Relaxed point defects in Ho4Ni2InGe4 (C2/m)

Each is one defect in a periodic cell, named by the atoms that it adds and removes. Nearby atoms may have rearranged, and its site needn't be the most stable one. Unless it was free, the lattice is the bulk crystal's, which may come from another functional.

One Ni vacancy (Ge24Ho24In6Ni11), relaxed in r2SCAN:
65
Lattice="5.4454 -6.3004 6.6043 5.4454 6.3004 6.6043 -26.2518 0 -13.1947" pbc="T T T"
Ge -23.706 0 -11.494
Ho -21.412 0 -9.204
Ho -18.294 0 -7.001
Ho -15.655 -2.095 -6.191
Ho -15.655 2.095 -6.191
Ge -10.59 0 -4.852
Ge -18.265 -2.103 -4.773
Ge -18.265 2.103 -4.773
Ge -14.891 -4.2 -4.37
Ge -14.864 0 -4.371
Ge -14.891 4.2 -4.37
Ni -17.22 0 -4.277
Ni -17.258 -4.218 -4.222
Ni -17.258 4.218 -4.222
Ho -12.574 -2.108 -4.013
Ho -12.574 2.108 -4.013
Ho -15.914 -2.09 -2.582
Ho -8.232 0 -2.599
Ho -15.914 2.09 -2.582
Ni -11.217 0 -2.392
Ni -11.268 -4.199 -2.318
Ni -11.268 4.199 -2.318
Ge -13.624 -4.203 -2.224
Ge -13.588 0 -2.236
Ge -13.624 4.203 -2.224
Ge -10.215 -2.102 -1.796
Ge -10.215 2.102 -1.796
Ho -12.827 -2.104 -0.407
Ho -5.15 0 -0.399
Ho -12.827 2.104 -0.407
In -7.698 -2.09 -0.001
In -15.332 0 0.026
In -7.698 2.09 -0.001
Ho -2.503 -2.067 0.431
Ho -10.215 0 0.403
Ho -2.503 2.067 0.431
Ge -5.134 -2.09 1.835
Ge -5.134 2.09 1.835
Ge -1.749 -4.203 2.224
Ge -1.749 4.203 2.224
Ni -4.086 0 2.346
Ge -1.712 0 2.29
Ni -4.115 -4.203 2.362
Ni -4.115 4.203 2.362
Ho 0.594 -2.074 2.632
Ho -7.139 0 2.605
Ho 0.594 2.074 2.632
Ho -2.782 -2.093 4.029
Ho -2.782 2.093 4.029
Ni 1.878 -4.181 4.302
Ni 1.878 4.181 4.302
Ge -0.488 -4.206 4.37
Ge -0.402 0 4.439
Ge -0.488 4.206 4.37
Ge 2.927 -2.08 4.834
Ge -4.783 0 4.795
Ge 2.927 2.08 4.834
Ho 0.279 -2.161 6.23
Ho 0.279 2.161 6.23
In 5.434 -2.115 6.599
In -2.221 0 6.598
In 5.434 2.115 6.599
Ho 2.914 0 6.986
Ho 6 0 9.195
Ge 8.346 0 11.385
